Relaxed structures from a DFT study of the reaction Ge-O + H2O → Ge-OH + H-O of one molecule with one Ge-O bond in amorphous GeO2

They can include metastable forms, forms that only their symmetry keeps from distorting, and reference structures, such as a clean host or a free molecule. Many lattices were held, and may come from another functional. Learned potentials proposed many of the starting structures, and made any amorphous part.

A cell of the film with the gas or its products, at a minimum along the reaction's path (36 Ge, 2 H and 73 O atoms), relaxed in r2SCAN+rVV10:
111
Lattice="11.8712 0.3366 -0.1429 0.3368 11.5012 -0.1644 -0.1429 -0.1642 11.8324" pbc="T T T"
O 8.275 4.238 -0.12
Ge 5.84 9.58 -0.119
O 2.386 9.706 -0.107
O 5.597 3.511 -0.015
O 2.845 4.631 0.166
O 3.094 1.985 0.348
Ge 3.157 8.19 0.254
O 10.465 2.592 0.488
H 1.951 4.517 0.592
Ge 8.874 5.741 0.627
O 4.807 8.467 0.764
O 7.318 9.761 0.758
O 7.734 1.775 0.939
Ge 11.903 11.277 0.972
O 1.031 3.474 1.33
Ge 6.448 2.889 1.371
O 10.252 11.56 1.447
O 7.602 6.585 1.479
Ge 11.2 3.759 1.609
O 10.285 5.251 1.602
O 2.421 7.307 1.561
Ge 1.974 1.966 1.669
O 0.849 0.632 1.786
O 4.778 5.764 2.032
O 0.256 9.461 2.066
Ge 8.638 1.023 2.247
O 5.34 1.924 2.317
O 9.333 8.793 2.331
Ge 7.859 9.731 2.426
O 7.065 4.101 2.491
Ge 6.465 5.73 2.558
Ge 3.47 6.66 2.816
Ge 10.92 9.102 3.006
O 8.019 11.379 2.98
O 11.572 3.208 3.235
O 2.731 1.883 3.258
O 11.47 7.458 3.304
O 8.998 2.245 3.429
O 6.729 9.24 3.646
Ge 4.373 2.291 3.717
O 2.222 5.779 3.72
O 4.205 8.001 3.67
O 4.388 3.989 4.233
O 6.606 6.442 4.155
Ge 10.355 2.778 4.385
Ge 5.8 8.002 4.398
Ge 0.955 6.753 4.47
O 10.683 10.055 4.485
O 1.7 8.312 4.849
O 5.046 1.443 5.122
O 9.84 4.263 5.166
O 10.951 1.624 5.558
O 7.132 3.437 5.562
Ge 3.859 4.433 5.859
O 0.233 6.038 5.907
O 3.971 6.175 5.873
O 2.189 4.029 6.122
O 5.6 8.401 6.094
Ge 10.489 9.774 6.211
Ge 5.934 2.387 6.33
Ge 8.566 4.056 6.347
O 2.402 10.697 6.336
Ge 1.788 9.067 6.415
O 9.441 8.365 6.455
O 4.807 3.549 7.041
Ge 1.035 4.966 7.037
O 8.265 5.639 7.022
Ge 4.423 7.441 6.993
O 12.043 9.429 6.956
O 9.863 11.256 6.962
Ge 10.211 1.391 7.149
O 9.033 2.703 7.423
O 6.66 1.295 7.491
O 2.97 8.294 7.497
Ge 9.096 7.082 7.605
O 2.137 1.618 7.67
O 0.036 3.713 7.728
Ge 2.883 11.451 7.854
O 1.85 5.926 8.267
O 5.212 6.674 8.329
O 4.502 10.941 8.325
O 11.369 1.503 8.455
O 10.548 6.574 8.473
Ge 0.811 2.351 8.576
O 7.963 7.7 8.775
Ge 7.199 1.767 9.117
O 6.763 3.476 9.227
O 1.894 11.022 9.265
Ge 6.43 7.226 9.457
O 0.723 8.375 9.585
Ge 1.439 6.782 9.726
O 3.964 1.746 9.799
O 8.788 1.714 9.928
O 3.972 4.298 9.897
Ge 4.731 0.211 9.995
O 10.359 4.102 10.012
O 6.462 0.486 10.055
O 1.403 2.942 10.101
Ge 10.583 5.841 10.082
O 5.932 8.755 10.115
Ge 5.662 4.299 10.324
Ge 1.182 9.884 10.352
O 6.395 5.889 10.604
O 0.353 5.833 10.746
O 2.925 6.93 10.685
Ge 3.066 2.956 10.771
Ge 9.342 3.005 10.957
O 11.694 10.935 11.053
O 9.404 6.577 11.173
O 4.795 10.871 11.351
H 2.805 5.32 11.521

A cell of the film with the gas or its products, at a minimum along the reaction's path (36 Ge, 2 H and 73 O atoms), relaxed in r2SCAN+rVV10:
111
Lattice="11.8712 0.3366 -0.1429 0.3368 11.5012 -0.1644 -0.1429 -0.1642 11.8324" pbc="T T T"
O 5.676 3.683 -0.096
O 8.309 4.238 -0.101
O 3.029 4.294 -0.079
Ge 5.888 9.653 -0.098
O 2.452 9.628 -0.037
Ge 3.256 8.098 0.207
H 2.199 4.546 0.365
O 2.627 1.382 0.488
O 10.478 2.612 0.545
Ge 8.896 5.764 0.595
O 4.907 8.422 0.697
O 7.308 9.953 0.845
O 7.608 1.793 0.955
Ge 11.752 11.243 1.045
O 10.039 11.499 1.245
Ge 6.392 2.999 1.327
O 1.072 3.341 1.403
O 2.461 7.171 1.449
O 10.344 5.306 1.539
O 7.623 6.588 1.46
Ge 11.231 3.802 1.651
O 11.938 9.688 1.863
Ge 1.754 1.758 1.951
O 5.091 2.131 2.131
O 4.786 5.728 2.051
O 0.471 0.593 2.249
Ge 8.601 1.072 2.205
O 7.034 4.122 2.534
Ge 7.792 9.857 2.527
Ge 6.479 5.773 2.558
O 9.172 8.778 2.557
Ge 3.432 6.587 2.791
Ge 10.833 9.028 3.061
O 8.068 11.49 3.108
O 9.122 2.377 3.228
O 11.603 3.443 3.344
O 2.699 1.739 3.428
O 11.418 7.401 3.361
O 4.101 7.971 3.629
O 6.494 9.422 3.591
Ge 4.346 2.302 3.695
O 2.179 5.76 3.733
O 6.611 6.586 4.108
O 4.316 3.975 4.269
Ge 5.696 8.088 4.34
Ge 10.346 2.848 4.376
Ge 0.921 6.716 4.517
O 10.777 10.047 4.505
O 1.66 8.275 4.909
O 5.198 1.413 4.974
O 9.806 4.273 5.241
O 10.835 1.587 5.484
O 7.127 3.463 5.598
Ge 3.85 4.387 5.924
O 0.208 5.995 5.955
O 4.047 6.122 5.964
O 5.483 8.498 6.027
O 2.171 4.021 6.173
Ge 10.51 9.737 6.212
Ge 5.965 2.32 6.287
Ge 8.547 4.05 6.428
O 9.539 8.267 6.366
O 2.427 10.675 6.365
Ge 1.781 9.051 6.463
O 9.765 11.19 6.904
O 4.755 3.367 7.024
Ge 4.443 7.471 7.01
O 12.047 9.472 7.028
Ge 10.126 1.312 7.078
Ge 1.01 4.933 7.096
O 8.282 5.622 7.138
O 6.7 1.265 7.482
O 9.008 2.653 7.458
O 2.96 8.268 7.536
O 11.882 4.008 7.64
Ge 9.185 7.068 7.6
O 2.115 1.623 7.761
Ge 2.869 11.446 7.881
O 11.327 1.341 8.337
O 1.821 5.906 8.31
O 5.371 6.882 8.331
O 4.535 11.147 8.348
O 10.631 6.547 8.473
Ge 0.694 2.249 8.592
O 8.118 7.841 8.732
Ge 7.26 1.827 9.082
O 6.858 3.542 9.141
O 1.951 10.951 9.309
O 4.274 4.656 9.499
Ge 6.603 7.373 9.459
O 0.675 8.366 9.713
Ge 1.435 6.781 9.772
O 8.81 1.705 9.97
O 10.334 4.1 9.995
H 3.81 5.372 9.975
Ge 4.701 0.353 10.062
O 6.408 0.689 10.105
O 3.867 1.894 10.078
Ge 10.622 5.827 10.093
O 6.157 8.901 10.148
O 1.069 2.601 10.249
Ge 5.823 4.427 10.259
O 3.017 6.994 10.536
Ge 1.242 9.861 10.454
O 6.63 5.996 10.557
O 0.395 5.773 10.783
Ge 9.377 2.998 10.991
Ge 2.609 2.518 11.118
O 9.439 6.604 11.149
O 11.826 11.049 11.138
O 4.785 10.901 11.35

A cell of the film after the reaction (36 Ge, 2 H and 73 O atoms), relaxed in r2SCAN+rVV10:
111
Lattice="11.8712 0.3366 -0.1429 0.3368 11.5012 -0.1644 -0.1429 -0.1642 11.8324" pbc="T T T"
O 5.674 3.715 -0.093
O 8.317 4.242 -0.095
Ge 5.892 9.658 -0.099
O 2.428 9.679 0
H 2.124 4.64 0.072
Ge 3.241 8.149 0.23
O 10.484 2.622 0.539
O 2.613 1.347 0.562
Ge 8.897 5.776 0.592
O 4.895 8.461 0.724
O 7.32 9.948 0.836
O 7.584 1.785 0.955
Ge 11.748 11.256 1.045
O 10.032 11.507 1.231
Ge 6.379 3.004 1.323
O 1.08 3.337 1.385
O 10.345 5.316 1.541
O 7.618 6.588 1.462
O 2.451 7.198 1.459
Ge 11.236 3.817 1.637
O 11.94 9.692 1.844
Ge 1.727 1.768 2.011
O 4.774 5.733 2.038
O 5.061 2.155 2.125
Ge 8.59 1.069 2.198
O 0.443 0.599 2.287
O 7.02 4.12 2.535
O 9.19 8.767 2.535
Ge 7.807 9.843 2.517
Ge 6.466 5.772 2.553
Ge 3.427 6.596 2.789
Ge 10.847 9.02 3.046
O 8.077 11.476 3.105
O 9.111 2.385 3.21
O 11.608 3.437 3.327
O 11.438 7.399 3.359
O 2.687 1.765 3.475
O 4.102 7.977 3.625
O 6.522 9.398 3.591
Ge 4.344 2.324 3.703
O 2.185 5.759 3.737
O 6.595 6.572 4.11
O 4.323 3.995 4.28
Ge 5.695 8.083 4.343
Ge 10.341 2.847 4.354
Ge 0.929 6.71 4.53
O 10.792 10.038 4.491
O 1.674 8.264 4.931
O 5.208 1.434 4.972
O 9.821 4.27 5.232
O 10.826 1.574 5.447
O 7.136 3.483 5.598
Ge 3.85 4.402 5.935
O 0.207 5.983 5.962
O 4.026 6.138 5.975
O 5.474 8.507 6.024
O 2.174 4.021 6.188
Ge 10.518 9.728 6.195
Ge 5.972 2.341 6.286
Ge 8.563 4.059 6.423
O 9.554 8.256 6.353
O 2.432 10.677 6.37
Ge 1.791 9.052 6.478
O 9.742 11.175 6.864
Ge 10.109 1.293 7.036
O 4.765 3.385 7.03
Ge 4.452 7.475 7.023
O 12.049 9.481 7.029
Ge 1.015 4.934 7.114
O 8.314 5.626 7.146
O 9.021 2.65 7.442
O 6.706 1.286 7.482
Ge 9.205 7.078 7.608
O 2.977 8.285 7.562
O 2.114 1.628 7.77
O 0.019 3.674 7.813
Ge 2.88 11.451 7.881
O 11.321 1.296 8.282
O 1.828 5.925 8.311
O 5.433 6.864 8.293
O 4.553 11.163 8.335
O 10.654 6.567 8.484
Ge 0.667 2.215 8.581
O 8.14 7.863 8.735
Ge 7.276 1.859 9.074
O 6.909 3.581 9.138
O 1.976 10.956 9.32
O 4.311 4.707 9.523
Ge 6.622 7.383 9.453
O 0.675 8.384 9.725
Ge 1.475 6.812 9.774
O 8.824 1.717 9.964
O 10.343 4.125 10.002
Ge 4.705 0.363 10.056
O 6.398 0.754 10.112
O 3.802 1.864 10.1
Ge 10.651 5.849 10.104
O 6.141 8.9 10.143
O 0.968 2.463 10.277
Ge 5.859 4.453 10.259
H 3.655 4.715 10.259
O 6.695 6.008 10.549
Ge 1.238 9.883 10.464
O 3.029 7.063 10.559
O 0.435 5.777 10.778
Ge 9.386 3.012 10.984
Ge 2.508 2.409 11.134
O 11.824 11.088 11.136
O 9.47 6.623 11.166
O 4.801 10.912 11.345
O 2.817 4.09 11.586

A cell of the film after the gas was taken out (36 Ge and 72 O atoms), relaxed in r2SCAN+rVV10:
108
Lattice="11.8712 0.3366 -0.1429 0.3368 11.5012 -0.1644 -0.1429 -0.1642 11.8324" pbc="T T T"
Ge 5.835 9.561 -0.15
O 8.304 4.347 -0.104
O 2.376 9.649 -0.086
O 5.629 3.506 0.162
Ge 3.202 8.133 0.193
O 10.522 2.674 0.449
O 3.199 2.077 0.457
Ge 8.953 5.808 0.68
O 7.331 9.77 0.692
O 4.829 8.456 0.762
O 7.806 1.81 0.981
Ge 11.974 11.249 0.957
O 1.146 3.534 1.292
O 2.437 7.193 1.44
O 10.33 11.598 1.41
Ge 6.522 2.881 1.501
O 7.636 6.616 1.51
Ge 11.311 3.82 1.558
O 0.944 0.612 1.698
Ge 1.986 2.013 1.717
O 10.341 5.276 1.663
O 4.795 5.717 1.999
O 0.291 9.461 2.103
Ge 8.701 0.993 2.258
O 9.356 8.777 2.266
Ge 7.866 9.695 2.363
O 5.45 1.877 2.45
O 7.137 4.131 2.574
Ge 6.479 5.741 2.558
Ge 3.453 6.609 2.744
O 8.068 11.328 2.941
Ge 10.923 9.088 2.996
O 11.624 3.15 3.162
O 2.765 1.863 3.287
O 11.458 7.444 3.313
O 9.019 2.166 3.5
O 4.153 7.983 3.582
O 6.688 9.228 3.55
O 2.206 5.764 3.685
Ge 4.395 2.285 3.771
O 4.402 4.005 4.217
O 6.554 6.466 4.152
Ge 10.419 2.767 4.343
Ge 5.735 8.026 4.336
Ge 0.956 6.736 4.462
O 10.63 10.023 4.474
O 1.673 8.307 4.845
O 9.879 4.268 5.082
O 5.001 1.493 5.234
O 7.125 3.469 5.545
O 11.016 1.647 5.552
Ge 3.841 4.475 5.822
O 3.878 6.22 5.829
O 0.255 6.02 5.912
O 5.509 8.456 6.024
O 2.187 3.99 6.073
Ge 10.425 9.772 6.203
Ge 8.602 4.075 6.263
O 2.326 10.701 6.319
Ge 5.924 2.48 6.382
Ge 1.722 9.064 6.41
O 9.35 8.401 6.519
O 8.302 5.652 6.942
Ge 4.369 7.473 6.949
O 9.796 11.28 6.892
Ge 1.067 4.935 7.025
O 11.98 9.433 6.951
Ge 10.178 1.394 7.094
O 4.804 3.676 7.053
O 9.066 2.751 7.362
O 2.924 8.319 7.49
O 6.646 1.418 7.565
Ge 9.077 7.068 7.635
O 2.129 1.606 7.71
O 0.059 3.711 7.758
Ge 2.855 11.417 7.832
O 1.934 5.869 8.235
O 5.192 6.669 8.245
O 4.497 10.917 8.249
O 11.318 1.452 8.425
O 10.559 6.62 8.48
Ge 0.752 2.295 8.57
O 7.943 7.531 8.878
Ge 7.096 1.858 9.22
O 1.926 10.987 9.284
O 6.507 3.517 9.358
Ge 6.335 7.191 9.457
O 0.756 8.315 9.551
Ge 1.553 6.743 9.702
O 4.02 1.703 9.759
Ge 4.75 0.126 9.93
O 8.715 1.858 9.937
O 10.355 4.173 9.982
O 6.467 0.448 10.052
Ge 10.649 5.902 10.094
O 5.907 8.766 10.063
O 1.308 2.735 10.176
Ge 1.205 9.811 10.344
O 3.714 4.297 10.363
Ge 5.483 4.324 10.543
O 3.079 7.061 10.514
Ge 2.98 2.721 10.732
O 0.454 5.789 10.701
O 6.154 5.945 10.692
Ge 9.353 3.105 10.968
O 11.717 10.869 11.044
O 9.525 6.643 11.245
O 4.76 10.838 11.299

A cell of the film with the gas or its products, at a minimum along the reaction's path (36 Ge, 2 H and 73 O atoms), relaxed in r2SCAN+rVV10:
111
Lattice="11.4426 -0.0676 -0.373 -0.0677 12.4195 0.459 -0.3731 0.459 12.6983" pbc="T T T"
O 5.979 0.03 -0.063
Ge 0.902 6.328 0.297
O 10.013 7.999 0.741
Ge 9.806 11.584 0.691
Ge 11.006 1.8 0.81
O 0.965 2.84 0.768
O 2.948 10.293 0.856
O 9.562 2.805 0.956
O 6.056 7.034 1.247
Ge 7.411 5.923 1.332
Ge 6.96 0.111 1.387
O 7.091 4.244 1.585
O 11.006 10.763 1.677
O 8.629 12.298 1.773
Ge 8.165 2.927 2.018
O 6.916 1.693 2.12
O 0.883 6.1 2.055
Ge 9.416 7.971 2.391
O 1.453 8.757 2.366
O 8.441 6.525 2.617
O 8.603 9.504 2.555
Ge 2.638 10.01 2.57
O -0.032 1.041 2.709
O 6.292 11.252 2.874
Ge 0.886 7.383 3.271
O 4.069 9.365 3.311
O 2.001 11.431 3.375
Ge 0.26 11.747 3.395
O 10.738 7.761 3.508
O 8.88 3.198 3.597
Ge 7.431 10.177 3.669
O 6.587 8.817 4.325
O 11.141 11.004 4.535
O 6.798 4.883 4.582
O 1.975 7.278 4.632
Ge 4.883 8.582 4.62
O 4.805 6.824 4.747
O 8.236 11.096 4.911
Ge 8.052 3.733 5.029
O 0.458 5.215 5.359
O 11.04 2.532 5.455
O 7.227 2.345 5.722
Ge 6.076 6.041 5.657
Ge 9.801 10.988 5.669
H 2.582 4.224 5.783
Ge 10.918 4.184 6.054
O 9.186 4.526 6.113
Ge 1.477 6.503 6.157
O 4.555 9.266 6.195
O 1.267 0.487 6.265
O 2.704 4.954 6.407
O 7.259 7.078 6.408
Ge 11.174 1.107 6.46
H 3.659 5.052 6.693
O 9.88 9.578 6.688
O 9.789 12.424 6.668
O -0.007 7.216 6.847
O 5.238 5.175 6.978
O 2.059 10.079 7.068
Ge 6.512 2.082 7.283
O 4.753 2.265 7.322
O 2.678 7.253 7.271
Ge 3.307 8.863 7.358
Ge 10.637 8.242 7.533
O 6.913 0.423 7.64
Ge 1.917 11.681 7.748
O 0.212 4.418 8.036
O 11.062 1.641 8.142
Ge 7.607 7.374 8.107
O 9.328 7.337 8.281
O 7.01 3.369 8.402
O 3.423 12.278 8.393
Ge 3.718 1.502 8.527
O 6.839 8.886 8.543
O 2.319 2.534 8.576
Ge 5.942 4.765 8.564
Ge 0.685 3.021 9
O 3.977 8.977 8.971
O 0.693 11.569 9.001
O 6.895 6.118 9.132
O 0.219 8.755 9.266
O 8.588 11.136 9.498
O 4.529 4.488 9.562
Ge 7.1 12.045 9.631
Ge 5.55 9.279 9.664
O 4.386 1.289 10.128
Ge 0.638 10.225 10.111
O 5.773 10.974 10.059
O 7.231 0.914 10.377
O 0.459 3.42 10.675
O 8.84 8.574 10.771
O 2.206 10.121 10.887
Ge 9.231 10.279 10.886
O 10.935 10.63 10.978
Ge 5.77 1.463 11.184
O 5.679 8.396 11.169
Ge 4.528 4.234 11.316
O 5.888 3.158 11.648
O 3.078 3.385 11.833
O 10.437 6.278 11.869
Ge 1.416 3.927 12.052
O 4.795 5.742 12.106
Ge 9.15 7.44 12.081
O 10.334 1.037 12.259
O 1.644 5.653 12.26
O 8.529 11.023 12.31
O 7.721 6.506 12.402
Ge 4.856 7.462 12.389
O 0.713 8.441 12.434
Ge 2.192 9.403 12.489
O 3.293 8.083 12.78

A cell of the film with the gas or its products, at a minimum along the reaction's path (36 Ge, 2 H and 73 O atoms), relaxed in r2SCAN+rVV10:
111
Lattice="11.4426 -0.0676 -0.373 -0.0677 12.4195 0.459 -0.3731 0.459 12.6983" pbc="T T T"
O 6.028 0.034 -0.042
Ge 0.9 6.305 0.344
O 10.043 7.98 0.743
Ge 9.848 11.598 0.692
Ge 11.019 1.823 0.819
O 0.977 2.867 0.792
O 2.894 10.285 0.833
O 9.585 2.835 0.993
O 6.084 7.079 1.235
Ge 7.414 5.939 1.319
Ge 7.002 0.127 1.409
O 7.087 4.26 1.572
O 11.068 10.798 1.668
O 8.67 12.3 1.78
Ge 8.174 2.965 2.036
O 6.955 1.704 2.15
O 0.871 6.088 2.106
Ge 9.427 7.967 2.386
O 1.446 8.759 2.437
O 8.672 9.534 2.515
O 8.451 6.525 2.606
Ge 2.646 10.008 2.558
O 0.002 1.071 2.716
O 6.35 11.275 2.917
Ge 0.868 7.378 3.318
O 4.097 9.359 3.253
O 2.053 11.456 3.354
Ge 0.316 11.781 3.388
O 10.72 7.76 3.541
O 8.851 3.281 3.621
Ge 7.497 10.167 3.649
O 6.65 8.751 4.179
O 11.211 11.055 4.536
O 6.715 4.913 4.596
Ge 4.956 8.61 4.555
H 0.738 4.377 4.717
O 1.944 7.199 4.668
O 4.752 6.876 4.779
O 8.298 11.011 4.945
Ge 7.975 3.779 5.04
O 0.189 5.035 5.181
O 10.786 2.434 5.568
O 7.21 2.36 5.737
Ge 5.982 6.043 5.704
Ge 9.881 10.886 5.664
Ge 10.777 4.106 6.125
O 9.088 4.589 6.147
O 4.728 9.408 6.098
O 1.269 0.578 6.308
Ge 1.704 6.516 6.28
O 7.171 7.114 6.416
O 2.395 4.916 6.473
O 10.042 9.357 6.483
Ge 11.128 1.025 6.552
H 3.299 4.98 6.843
O 9.85 12.219 6.796
O 0.094 6.919 6.915
O 2.198 10.211 6.904
O 5.192 5.169 7.025
Ge 6.522 2.106 7.314
O 2.852 7.446 7.267
Ge 3.479 9.055 7.272
O 4.769 2.283 7.365
Ge 10.708 8.077 7.469
O 6.969 0.459 7.685
Ge 1.963 11.737 7.712
O 0.078 4.341 8.08
Ge 7.616 7.369 8.097
O 11.102 1.547 8.241
O 9.346 7.265 8.215
O 7.027 3.392 8.428
O 3.427 12.325 8.446
Ge 3.736 1.544 8.577
Ge 5.944 4.781 8.582
O 6.933 8.911 8.578
O 2.341 2.576 8.688
O 4.081 9.256 8.894
O 0.725 11.468 8.927
Ge 0.677 2.986 9.043
O 6.907 6.134 9.145
O 0.294 8.655 9.175
O 8.679 11.18 9.504
O 4.554 4.494 9.611
Ge 5.634 9.345 9.676
Ge 7.2 12.1 9.677
Ge 0.69 10.127 10.034
O 4.446 1.296 10.157
O 5.92 11.002 10.171
O 7.311 0.967 10.426
O 0.455 3.444 10.705
O 8.884 8.567 10.76
O 2.238 10.011 10.847
Ge 9.298 10.27 10.869
O 11.013 10.552 10.918
O 5.64 8.368 11.123
Ge 5.824 1.483 11.215
Ge 4.552 4.238 11.359
O 5.916 3.171 11.704
O 3.096 3.386 11.862
O 10.444 6.25 11.896
Ge 1.436 3.935 12.071
Ge 9.169 7.433 12.077
O 4.799 5.746 12.159
O 10.349 1.069 12.262
O 1.664 5.658 12.301
O 8.612 11.019 12.298
O 7.724 6.521 12.388
Ge 4.856 7.473 12.393
O 0.706 8.415 12.477
Ge 2.181 9.376 12.48
O 3.301 8.086 12.824

A cell of the film after the reaction (36 Ge, 2 H and 73 O atoms), relaxed in r2SCAN+rVV10:
111
Lattice="11.4426 -0.0676 -0.373 -0.0677 12.4195 0.459 -0.3731 0.459 12.6983" pbc="T T T"
O 6.033 0.037 -0.049
Ge 0.897 6.312 0.35
O 10.04 7.984 0.745
Ge 9.844 11.593 0.692
Ge 11.014 1.819 0.814
O 0.975 2.859 0.788
O 2.91 10.286 0.835
O 9.581 2.834 0.987
O 6.077 7.074 1.247
Ge 7.414 5.943 1.331
Ge 7.001 0.129 1.405
O 7.086 4.264 1.579
O 11.059 10.79 1.671
O 8.669 12.302 1.779
Ge 8.172 2.965 2.034
O 6.952 1.707 2.145
O 0.854 6.098 2.112
Ge 9.424 7.976 2.388
O 1.463 8.759 2.434
O 8.657 9.537 2.509
O 8.453 6.531 2.616
Ge 2.656 10.015 2.56
O -0.006 1.068 2.713
O 6.347 11.282 2.916
Ge 0.866 7.391 3.321
O 4.099 9.383 3.284
O 2.052 11.463 3.346
Ge 0.314 11.779 3.385
O 10.72 7.784 3.542
O 8.853 3.275 3.619
Ge 7.494 10.177 3.652
O 6.651 8.766 4.2
O 11.22 11.052 4.536
O 6.72 4.917 4.589
Ge 4.957 8.616 4.577
H 0.736 4.385 4.707
O 1.941 7.207 4.671
O 4.755 6.878 4.778
O 8.307 11.023 4.941
Ge 7.975 3.777 5.035
O 0.189 5.041 5.175
O 10.814 2.438 5.56
O 7.204 2.361 5.729
Ge 5.982 6.039 5.7
Ge 9.888 10.893 5.663
Ge 10.782 4.108 6.12
O 9.09 4.58 6.145
O 4.731 9.389 6.132
O 1.287 0.574 6.305
Ge 1.698 6.506 6.275
O 7.172 7.108 6.415
Ge 11.149 1.031 6.548
O 2.392 4.905 6.452
O 10.042 9.366 6.488
H 3.29 4.965 6.836
O 9.862 12.232 6.788
O 0.089 6.919 6.909
O 2.203 10.193 6.918
O 5.195 5.158 7.018
Ge 6.513 2.098 7.304
O 4.76 2.267 7.35
O 2.845 7.424 7.276
Ge 3.475 9.03 7.295
Ge 10.708 8.079 7.465
O 6.967 0.453 7.674
Ge 1.966 11.726 7.713
O 0.084 4.352 8.074
Ge 7.616 7.364 8.096
O 11.119 1.556 8.235
O 9.347 7.265 8.212
O 7.016 3.379 8.426
O 3.421 12.313 8.465
Ge 3.734 1.54 8.574
Ge 5.942 4.776 8.578
O 6.931 8.903 8.58
O 2.351 2.588 8.689
O 4.075 9.212 8.921
O 0.713 11.46 8.915
Ge 0.686 3.001 9.039
O 6.909 6.126 9.14
O 0.295 8.65 9.173
O 8.672 11.172 9.499
O 4.552 4.498 9.607
Ge 5.636 9.332 9.684
Ge 7.194 12.094 9.668
Ge 0.683 10.125 10.031
O 4.452 1.303 10.152
O 5.911 10.997 10.158
O 7.312 0.963 10.415
O 0.458 3.467 10.698
O 8.88 8.564 10.76
O 2.23 10.024 10.849
Ge 9.291 10.267 10.867
O 11.006 10.55 10.915
O 5.66 8.373 11.143
Ge 5.831 1.486 11.207
Ge 4.552 4.24 11.356
O 5.919 3.175 11.697
O 3.096 3.39 11.86
O 10.443 6.254 11.899
Ge 1.436 3.94 12.073
Ge 9.166 7.434 12.081
O 4.796 5.747 12.157
O 10.348 1.062 12.259
O 1.664 5.661 12.319
O 8.606 11.016 12.297
O 7.722 6.523 12.399
Ge 4.857 7.474 12.399
O 0.705 8.421 12.478
Ge 2.181 9.382 12.48
O 3.301 8.09 12.816

A cell of the film with the gas or its products, at a minimum along the reaction's path (36 Ge, 2 H and 73 O atoms), relaxed in r2SCAN+rVV10:
111
Lattice="11.9924 -0.0531 -0.4534 -0.0619 13.0124 -0.0189 -0.4539 0.0146 11.75" pbc="T T T"
Ge 7.89 6.267 -0.308
Ge 10.318 12.737 -0.092
Ge 1.01 11.581 0.103
O 6.193 6.569 0.152
Ge 11.794 3.233 0.302
O 6.153 2.531 0.356
O 11.672 0.83 0.478
O 4.903 12.914 0.53
O 11.692 4.989 0.633
O 8.797 5.555 0.983
O 4.392 10.178 0.997
Ge 8.38 10.894 1.168
O 9.321 12.372 1.292
Ge 5.216 11.584 1.616
O 4.16 4.33 1.745
Ge 10.411 5.599 1.674
O 9.563 9.739 1.716
Ge 5.551 3.222 1.836
O 1.049 11.842 1.836
O 2.495 1.185 2.023
O 6.865 11.116 2.013
O 10.688 7.237 2.226
Ge 0.84 0.563 2.255
O 0.094 2.686 2.459
O 6.851 4.222 2.47
Ge 9.583 8.437 2.866
O 5.095 1.946 2.991
O 7.867 8.086 3.013
O 10.39 4.597 3.126
O 4.437 12.167 3.073
Ge 3.799 0.78 3.164
Ge 3.703 4.823 3.369
Ge 11.23 3.089 3.49
O 3.106 6.462 3.549
O 0.328 0.528 3.937
O 2.577 3.599 3.928
O 9.923 2.051 4.059
O 5.29 8.099 4.053
Ge 6.735 4.606 4.194
O 10.231 9.02 4.381
O 5.021 4.708 4.537
Ge 6.955 7.755 4.479
O 1.498 11.19 4.744
O 3.057 0.719 4.773
O 7.446 6.086 4.812
Ge 3.829 7.465 4.81
O 7.431 3.199 4.926
Ge 1.454 12.905 5.057
O 2.573 8.623 5.206
Ge 9.062 2.771 5.402
O 0.279 3.151 5.355
Ge 1.927 3.689 5.548
Ge 10.99 8.454 5.843
O 7.415 8.823 5.795
O 9.961 4.144 6.048
O 2.025 5.372 5.997
Ge 1.809 9.992 5.982
O -0.261 6.93 6.103
O 4.401 6.71 6.305
O 1.047 0.384 6.691
O 8.609 1.727 6.731
O 0.278 9.609 6.751
O 2.692 2.809 6.851
Ge 0.976 6.214 7.115
O 9.858 8.33 7.167
O 2.688 10.9 7.186
O 5.864 1.513 7.263
O 6.976 4.223 7.394
Ge 8.116 8.41 7.352
Ge 7.276 2.485 7.635
Ge 2.11 1.381 7.677
Ge 10.555 4.394 7.696
Ge 3.837 7.307 7.848
O 7.197 7.02 7.919
O 4.509 8.929 7.855
O 5.359 11.644 7.928
O 2.062 7.316 7.964
O 0.207 5.064 8.186
Ge 5.155 0.326 8.328
O 3.413 0.44 8.328
Ge 4.018 10.546 8.27
Ge 7.723 5.427 8.445
O 9.474 5.574 8.408
H 11.588 0.959 8.505
O 7.892 9.611 8.617
O 10.603 2.964 8.66
O 10.713 0.59 8.78
O 1.124 1.811 9.065
H 10.73 12.692 9.102
O 4.535 6.467 9.228
O 7.886 2.52 9.263
Ge 9.511 2.021 9.734
O 5.756 0.697 9.929
O 3.533 10.821 9.929
O 7.248 5.173 10.105
Ge 7.419 9.213 10.256
O 5.688 8.944 10.366
O 8.92 0.511 10.512
Ge 4.806 7.443 10.683
Ge 1.636 1.635 10.763
O 3.321 2.076 10.837
O 8.225 7.79 10.933
O 10.85 11.486 10.869
O 1.375 12.924 11.011
O 3.222 8.079 11.094
O 9.834 2.943 11.242
O 7.721 10.665 11.186
Ge 4.819 1.278 11.267
Ge 3.045 9.821 11.288
O 1.318 10.083 11.458
O 0.812 2.922 11.625
